Crystal record: NaLiHgSiSe4 (I-4)

This crystal was built from Li2HgSiSe4 (I-42m; itself a constructed crystal) by replacing 50% of the Li by Na in an ordered pattern.

We optimised the atoms and lattice with plane-wave r2SCAN in our DFT code, keeping the symmetry. For comparison we relaxed it with the hybrid HSE06 (VASP) and PBEsol (our DFT code).

Computing times, on virtual CPUs of a shared AMD EPYC server
Method | k-points | One run
r2SCAN (our DFT code) | 6×6×6 | 77 s on 1 CPU
PBEsol (our DFT code) | 6×6×6 | 62 s on 1 CPU
r2SCAN+D3(BJ)-ATM (our DFT code) | 6×6×6 | 50 s on 1 CPU
rMS-RPBEl (VASP) | 6×6×6 | not given
HISS (our DFT code) | 3×3×3 | 90 s on 1 CPU
HSE06 (VASP) | 3×3×3 | not given
One run is the wall time to compute the 8-atom cell from scratch, at fixed geometry with those k-points, plus any analysis of its bands, orbitals and charges, which differs between methods. Semilocal runs correct the energies, forces and stresses of HISS (our DFT code) and HSE06 (VASP) for a coarse k-mesh, and a single run's time leaves them out.

Spin-orbit coupling is left out of the properties listed below, though the crystal holds Hg. The HSE06 k-mesh is coarse, which can put its gap about 0.05 eV off.

The crystal is tetragonal (I-4). Its primitive cell in POSCAR format:
NaLiHgSiSe4
1.0
-2.9062 2.9062 6.1839
2.9062 -2.9062 6.1839
2.9062 2.9062 -6.1839
Na Li Si Se Hg
1 1 1 4 1
Direct
0.25 0.75 0.5
0.75 0.25 0.5
0.5 0.5 0
0.1521 0.5872 0.9668
0.4128 0.3796 0.5649
0.6204 0.1853 0.0332
0.8147 0.8479 0.4351
0 0 0

Na has 4 Se at 2.78 Å; Li has 4 Se at 2.57 Å; Si has 4 Se at 2.28 Å.

Band gap (eV): r2SCAN gives 1.20, HSE06 gives 1.81, PBEsol gives 0.84
Formation energy (eV/atom): r2SCAN gives −0.793, HSE06 gives −0.785, PBEsol gives −0.655
Volume per atom (Å³): r2SCAN gives 26.12, HSE06 gives 26.16, PBEsol gives 25.70
Mean static permittivity: r2SCAN gives 11.5
Bulk modulus (GPa): PBEsol gives 35
Harmonic-mean electron mass (m_e): r2SCAN gives 0.194, HSE06 gives 0.197, PBEsol gives 0.170

In r2SCAN the gap is indirect; the valence edge is mainly Se p.

At 0 K, r2SCAN finds no imaginary vibration at the zone centre, though the machine-learned potential PET-OMAD-S+D3(BJ) finds it unstable against strain. Its r2SCAN energy of mixing from Li2HgSiSe4 and Na2HgSiSe4 in the I-42m structure is +11 meV/atom.